Relaxed surfaces of NdO3H3 (P63/m)

Miller indices refer to the conventional cell with roughly a = 6.4 Å, c = 3.7 Å. A slab's termination, or an adsorbate's site, needn't be the most stable one. Unless it was free, the lattice is the bulk crystal's, which may come from another functional.

A (10-10) slab (12 H, 4 Nd and 12 O atoms), relaxed in r2SCAN+rVV10:
28
Lattice="3.7167 0 0 0 6.4005 0 0 0 25.6992" pbc="T T F"
H 0.929 5.02 7.26
O 0.929 5.848 7.746
H 0.929 2.004 8.037
H 2.788 3.415 8.772
O 0.929 1.766 8.97
Nd 2.788 0.01 9.21
O 2.788 4.017 9.52
O 0.929 5.735 10.754
Nd 0.929 3.25 10.987
O 2.788 1.569 11.112
H 0.929 0.043 11.406
H 2.788 1.363 12.054
H 2.788 5.102 12.161
O 2.788 4.175 12.422
O 0.929 2.226 13.277
H 0.929 1.299 13.538
H 0.929 5.037 13.646
H 2.788 6.357 14.293
O 0.929 4.831 14.587
Nd 2.788 3.15 14.712
O 2.788 0.665 14.945
O 0.929 2.383 16.179
Nd 0.929 6.391 16.489
O 2.788 4.634 16.73
H 0.929 2.986 16.928
H 2.788 4.397 17.662
O 2.788 0.552 17.953
H 2.788 1.38 18.439

A (10-11) slab (24 H, 8 Nd and 24 O atoms), relaxed in r2SCAN+rVV10:
56
Lattice="6.4005 0 0 3.2002 6.6737 0 0 0 28.5519" pbc="T T F"
H 4.575 1.714 7.427
H 5.252 4.34 7.759
O 4.576 1.495 8.361
O 5.895 4.446 8.464
H 3.417 6.555 8.562
O 0.889 0.411 8.996
H 3.066 2.689 9.482
Nd 6.339 6.612 9.482
Nd 6.355 2.498 9.872
O 2.411 2.34 10.101
H 8.256 4.425 10.669
O 7.359 4.775 10.693
H 4.369 4.413 10.789
O 4.844 0.92 11.016
O 4.714 3.702 11.339
H 5.126 0.086 11.408
H 1.276 0.102 11.601
O 5.407 6.549 11.708
O 7.095 2.315 12.244
Nd 3.183 2.078 12.469
H 6.402 1.802 12.673
H 3.155 4.901 12.772
Nd 6.395 4.621 12.978
O 2.468 4.375 13.194
O 4.152 0.154 13.774
H 8.272 6.546 13.821
H 4.517 6.579 13.995
O 4.883 2.977 14.08
O 4.718 5.766 14.472
H 5.083 2.165 14.557
H 1.329 2.198 14.731
O 2.249 1.916 14.778
O 7.133 4.369 15.358
Nd 3.205 4.123 15.573
H 6.445 3.842 15.78
H 6.399 0.268 15.879
Nd 6.418 6.665 16.083
O 8.906 6.428 16.308
O 4.194 2.194 16.844
H 5.124 1.968 16.951
H 1.275 1.984 17.144
O 4.886 5.041 17.213
O 1.556 1.15 17.536
H 5.232 4.33 17.763
O 2.242 3.968 17.859
H 7.745 4.319 17.883
O 7.189 6.404 18.451
Nd 3.246 6.246 18.68
Nd 3.262 2.132 19.07
H 6.535 6.055 19.07
O 5.511 1.658 19.556
H 6.184 2.189 19.99
O 3.706 4.298 20.088
O 1.824 0.575 20.19
H 4.349 4.404 20.793
H 1.825 0.356 21.125

A (11-20) slab (24 H, 8 Nd and 24 O atoms), relaxed in r2SCAN+rVV10:
56
Lattice="3.7167 0 0 0 11.0859 0 0 0 28.9195" pbc="T T F"
H 0.929 1.637 7.273
H 2.788 10.516 7.736
O 0.929 2.076 8.127
H 2.788 7.039 8.709
O 2.788 7.999 8.727
O 2.788 10.645 8.688
H 0.929 4.034 9.584
Nd 2.788 1.784 9.669
Nd 0.929 9.21 9.713
O 0.929 3.443 10.344
O 0.929 0.434 10.651
H 0.929 6.379 10.849
H 2.788 4.871 11.005
O 0.929 7.28 11.186
O 2.788 9.39 11.377
H 0.929 0.727 11.569
H 2.788 10.324 11.61
O 2.788 5.09 11.942
O 2.788 2.179 12.111
H 2.788 1.537 12.831
Nd 0.929 3.714 12.859
Nd 2.788 7.381 12.86
H 0.929 9.574 12.89
O 0.929 8.912 13.589
O 0.929 5.993 13.847
H 0.929 0.774 14.16
H 2.788 10.327 14.161
O 0.929 1.717 14.358
O 2.788 3.826 14.561
H 2.788 4.769 14.759
H 0.929 6.302 14.759
O 2.788 10.636 15.073
O 2.788 7.716 15.33
H 2.788 7.055 16.03
Nd 2.788 1.829 16.061
H 0.929 4.006 16.089
Nd 0.929 9.247 16.059
O 0.929 3.364 16.808
O 0.929 0.453 16.978
H 0.929 6.305 17.31
H 2.788 4.816 17.351
O 0.929 7.239 17.542
O 2.788 9.349 17.734
H 0.929 0.672 17.914
H 2.788 10.25 18.071
O 2.788 5.109 18.269
O 2.788 2.1 18.575
Nd 2.788 7.419 19.207
H 2.788 1.509 19.336
Nd 0.929 3.759 19.25
O 0.929 5.984 20.231
O 0.929 8.63 20.193
H 0.929 9.59 20.211
O 2.788 3.467 20.793
H 0.929 6.113 21.184
H 2.788 3.906 21.647

A (12-30) slab (30 H, 10 Nd and 30 O atoms), relaxed in r2SCAN+rVV10:
70
Lattice="3.7167 0 0 0 16.934 0 0 0 27.8754" pbc="T T F"
H 0.929 7.521 7.643
H 2.788 5.245 7.709
H 2.788 1.666 8.079
O 2.788 2.611 8.251
O 0.929 7.8 8.562
O 2.788 5.216 8.67
Nd 0.929 3.628 9.433
H 2.788 15.937 9.847
H 0.929 0.644 10.014
Nd 2.788 7.237 10.023
H 2.788 12.527 10.268
H 0.929 9.476 10.375
O 2.788 13.472 10.439
O 0.929 1.458 10.524
O 0.929 5.729 10.749
O 2.788 16.061 10.802
O 0.929 8.744 11.001
O 2.788 3.491 11.116
H 2.788 4.366 11.515
Nd 0.929 14.491 11.634
H 0.929 5.852 11.704
H 2.788 10.035 11.946
Nd 2.788 1.22 12.169
H 0.929 11.515 12.194
O 2.788 7.165 12.483
H 0.929 3.356 12.637
O 0.929 12.328 12.707
O 2.788 10.052 12.908
O 0.929 16.613 12.871
H 2.788 6.384 13.048
O 0.929 2.576 13.202
O 2.788 14.366 13.327
Nd 0.929 8.506 13.525
H 2.788 15.261 13.686
H 0.929 16.752 13.825
H 2.788 3.811 14.051
H 0.929 5.302 14.189
Nd 2.788 12.057 14.351
O 0.929 6.196 14.548
O 2.788 1.052 14.673
H 0.929 14.179 14.827
O 2.788 3.95 15.004
O 0.929 10.511 14.968
H 2.788 0.272 15.238
O 2.788 8.234 15.169
O 0.929 13.398 15.392
Nd 0.929 2.408 15.707
H 2.788 9.048 15.681
H 0.929 10.528 15.929
Nd 2.788 6.072 16.242
H 2.788 14.711 16.171
H 0.929 16.196 16.36
O 0.929 0.138 16.76
O 2.788 11.818 16.875
O 0.929 4.502 17.074
O 2.788 14.833 17.127
O 2.788 2.171 17.351
O 0.929 7.091 17.436
H 2.788 11.087 17.501
H 0.929 8.036 17.608
H 2.788 2.985 17.861
Nd 0.929 13.325 17.853
H 0.929 4.625 18.028
Nd 2.788 0.001 18.443
O 0.929 15.347 19.205
O 2.788 12.763 19.314
O 0.929 1.018 19.624
H 0.929 1.963 19.796
H 2.788 13.042 20.232
H 0.929 15.318 20.166

A (21-30) slab (30 H, 10 Nd and 30 O atoms), relaxed in r2SCAN+rVV10:
70
Lattice="3.7167 0 0 0 16.934 0 0 0 27.9222" pbc="T T F"
H 0.929 0.494 7.149
O 0.929 1.112 7.884
H 2.788 15.374 8.037
O 2.788 15.709 8.938
H 0.929 3.426 9.012
H 0.929 6.552 9.21
Nd 2.788 1.151 9.446
O 2.788 13.134 9.475
H 2.788 12.187 9.639
O 0.929 2.889 9.811
O 0.929 7.159 9.954
H 2.788 4.508 10.155
Nd 0.929 14.51 10.22
O 0.929 0.017 10.681
H 0.929 9.404 10.985
O 2.788 4.842 11.055
H 0.929 0.487 11.522
Nd 2.788 7.211 11.524
O 2.788 2.003 11.779
O 0.929 8.965 11.842
H 0.929 11.953 11.847
O 2.788 15.009 11.836
H 2.788 15.972 11.863
O 0.929 12.898 12.02
Nd 0.929 3.647 12.203
H 2.788 10.497 12.222
H 2.788 1.513 12.609
O 0.929 6.077 12.766
O 2.788 10.883 13.103
H 0.929 15.425 13.287
H 0.929 6.544 13.608
Nd 2.788 13.278 13.65
O 2.788 8.07 13.821
O 2.788 4.076 13.858
H 2.788 5.038 13.898
H 0.929 1.01 14.024
O 0.929 1.972 14.064
O 0.929 14.912 14.102
Nd 0.929 9.704 14.272
H 2.788 16.438 14.314
H 2.788 7.557 14.636
O 0.929 12.098 14.819
O 2.788 16.904 15.156
H 0.929 4.535 15.313
Nd 2.788 2.401 15.719
H 0.929 12.484 15.7
O 2.788 10.084 15.902
O 0.929 4.045 16.143
H 0.929 7.01 16.06
O 0.929 7.973 16.087
H 2.788 11.029 16.075
O 2.788 14.017 16.08
H 2.788 5.561 16.401
Nd 0.929 15.771 16.398
O 0.929 1.206 16.867
H 2.788 13.578 16.937
O 2.788 6.031 17.241
Nd 2.788 8.472 17.702
H 0.929 1.54 17.767
O 2.788 15.822 17.968
O 2.788 3.159 18.111
H 0.929 10.795 18.283
O 0.929 9.848 18.447
Nd 0.929 4.896 18.476
H 2.788 16.43 18.712
H 2.788 2.622 18.91
O 0.929 7.273 18.984
H 0.929 7.608 19.885
O 2.788 4.936 20.039
H 2.788 5.554 20.773
